Relaxed surfaces of InTeBi (P-3m1)

Miller indices refer to the conventional cell with roughly a = 4.3 Å, c = 13.3 Å. A slab's termination, or an adsorbate's site, needn't be the most stable one. Unless it was free, the lattice is the bulk crystal's, which may come from another functional.

A (0001) slab (2 Bi, 2 In and 2 Te atoms), relaxed in r2SCAN+rVV10 with the first 2 atoms held:
6
Lattice="4.3346 0 0 -2.1673 3.7539 0 0 0 24.7921" pbc="T T F"
Te 2.167 1.251 12.035
In 0 0 13.409
Bi 2.167 1.251 7.236
Bi 0 2.503 8.931
In 0 0 16.186
Te 0 2.503 17.552

A (10-10) slab (16 Bi, 16 In and 16 Te atoms), relaxed in r2SCAN+rVV10:
48
Lattice="8.6692 0 0 0 13.44 0 0 0 29.4755" pbc="T T F"
In 0 13.435 7.205
Te 1.987 2.231 8.408
Te 6.682 2.231 8.408
In 4.335 0.837 8.545
Bi 2.316 7.929 9.306
Bi 6.353 7.929 9.306
Bi 4.335 5.692 9.402
Te 0 11.095 9.442
Te 4.335 11.592 9.363
Bi 0 6.098 9.967
In 2.034 12.159 11.056
In 6.635 12.159 11.056
In 2.016 1.479 11.185
In 6.654 1.479 11.185
Bi 4.335 7.574 11.799
Te 4.335 2.806 12.244
Te 0 3.036 12.405
Bi 0 7.548 12.619
Te 2.205 10.635 13.44
Te 6.464 10.635 13.44
Bi 2.26 5.797 13.579
Bi 6.409 5.797 13.579
In 4.335 1.395 14.736
In 0 12.014 14.679
In 4.335 12.045 14.74
In 0 1.426 14.797
Bi 2.26 7.643 15.897
Bi 6.409 7.643 15.897
Te 2.205 2.805 16.036
Te 6.464 2.805 16.036
Bi 0 5.892 16.856
Te 0 10.404 17.071
Te 4.335 10.634 17.232
Bi 4.335 5.866 17.677
In 2.016 11.961 18.291
In 6.654 11.961 18.291
In 2.034 1.281 18.42
In 6.635 1.281 18.42
Bi 0 7.342 19.509
Te 0 2.345 20.034
Te 4.335 1.848 20.112
Bi 4.335 7.748 20.074
Bi 2.316 5.511 20.17
Bi 6.353 5.511 20.17
In 4.335 12.603 20.931
Te 1.987 11.209 21.067
Te 6.682 11.209 21.067
In 0 0.005 22.271

A (10-10) slab (16 Bi, 16 In and 16 Te atoms), relaxed in r2SCAN+rVV10:
48
Lattice="8.6692 0 0 0 13.44 0 0 0 29.4755" pbc="T T F"
In 0 13.41 7.205
Te 1.981 2.205 8.415
Te 6.688 2.205 8.415
In 4.335 0.822 8.562
Bi 2.309 7.917 9.312
Bi 6.36 7.917 9.312
Bi 4.335 5.693 9.439
Te 4.335 11.575 9.379
Te 0 11.085 9.451
Bi 0 6.05 9.873
In 2.032 12.149 11.067
In 6.637 12.149 11.067
In 2.017 1.47 11.198
In 6.653 1.47 11.198
Bi 4.335 7.561 11.849
Te 4.335 2.806 12.247
Te 0 3.037 12.406
Bi 0 7.538 12.5
Te 2.201 10.625 13.447
Te 6.468 10.625 13.447
Bi 2.243 5.808 13.571
Bi 6.426 5.808 13.571
In 4.335 1.397 14.74
In 0 12.015 14.68
In 4.335 12.043 14.736
In 0 1.425 14.795
Bi 2.243 7.632 15.904
Bi 6.426 7.632 15.904
Te 2.201 2.815 16.029
Te 6.468 2.815 16.029
Bi 0 5.902 16.975
Te 0 10.403 17.069
Te 4.335 10.634 17.229
Bi 4.335 5.879 17.627
In 2.017 11.97 18.278
In 6.653 11.97 18.278
In 2.032 1.291 18.409
In 6.637 1.291 18.409
Bi 0 7.39 19.603
Te 0 2.355 20.025
Bi 4.335 7.747 20.037
Te 4.335 1.865 20.097
Bi 2.309 5.523 20.163
Bi 6.36 5.523 20.163
In 4.335 12.618 20.913
Te 1.981 11.235 21.061
Te 6.688 11.235 21.061
In 0 0.03 22.271

A (10-13) slab (10 Bi, 10 In and 10 Te atoms), relaxed in r2SCAN+rVV10 with the first 12 atoms held:
30
Lattice="4.3346 0 0 2.1673 17.5345 0 0 0 28.7687" pbc="T T F"
In 2.167 6.826 12.158
Te 2.167 11.616 12.907
Bi 2.167 15.606 12.985
Bi 2.167 0.176 13.116
Te 2.167 4.165 13.193
In 2.167 8.955 13.942
In 4.335 4.415 15.035
Te 4.335 9.205 15.784
Bi 4.335 13.195 15.862
Bi 2.167 15.299 15.993
Te 4.335 1.754 16.071
In 4.335 6.545 16.82
Bi 4.333 3.191 7.359
Te 2.167 9.424 7.543
Bi 2.165 5.218 7.711
In 2.167 12.564 7.847
In 4.335 9.15 9.328
Te 4.334 13.652 9.587
Bi 2.168 0.485 10.104
Bi 4.336 2.586 10.336
Te 4.335 6.471 10.301
In 4.335 11.273 11.089
In 2.168 2.087 17.883
Bi 2.142 11.112 18.251
Te 2.167 6.867 18.665
Bi 4.311 13.055 18.918
Te 4.336 17.218 19.35
In 2.168 4.192 19.65
In 4.336 0.72 21.11
Te 4.335 3.831 21.411

A (10-13) slab (10 Bi, 10 In and 10 Te atoms), relaxed in r2SCAN+rVV10 with the first 12 atoms held:
30
Lattice="4.3346 0 0 2.1673 17.5345 0 0 0 28.7687" pbc="T T F"
In 2.167 6.826 12.158
Te 2.167 11.616 12.907
Bi 2.167 15.606 12.985
Bi 2.167 0.176 13.116
Te 2.167 4.165 13.193
In 2.167 8.955 13.942
In 4.335 4.415 15.035
Te 4.335 9.205 15.784
Bi 4.335 13.195 15.862
Bi 2.167 15.299 15.993
Te 4.335 1.754 16.071
In 4.335 6.545 16.82
Bi 4.336 3.182 7.383
Te 2.163 9.475 7.536
Bi 2.169 5.214 7.717
In 2.174 12.663 7.806
In 4.33 9.19 9.308
Te 4.343 13.698 9.62
Bi 2.164 0.468 10.104
Te 4.333 6.499 10.297
Bi 4.331 2.57 10.358
In 4.336 11.307 11.074
In 2.17 2.104 17.888
Bi 1.448 11.447 18.28
Te 2.169 6.876 18.654
Bi 3.602 13.424 18.885
Te 4.402 17.248 19.357
In 2.175 4.203 19.661
In 4.394 0.715 21.178
Te 4.342 3.851 21.418

A (01-13) slab (10 Bi, 10 In and 10 Te atoms), relaxed in r2SCAN+rVV10:
30
Lattice="4.3346 0 0 -2.1673 17.5345 0 0 0 28.0184" pbc="T T F"
Te 0 0.41 7.511
Bi 2.167 7.383 7.729
In 0 16.134 7.983
Te 2.167 11.979 8.775
In 0 13.608 9.242
Bi 0 6.023 9.267
Bi 0 8.966 10.111
In 0 1.063 10.342
Te 2.167 2.91 10.328
Te 0 14.551 11.977
In 2.167 16.394 12.05
Bi 2.167 8.502 12.235
Bi 2.167 11.423 12.971
In 2.167 3.505 13.145
Te 0 5.365 13.176
Te 2.167 16.991 14.842
In 2.167 1.317 14.874
Bi 0 10.933 15.048
Bi 0 13.854 15.784
In 0 5.963 15.969
Te 2.167 7.806 16.041
Te 2.167 1.912 17.69
In 0 3.759 17.676
Bi 2.167 13.391 17.907
In 2.167 8.748 18.777
Bi 2.167 16.333 18.751
Te 0 10.377 19.244
In 2.167 6.223 20.036
Bi 0 14.973 20.289
Te 0 4.412 20.508
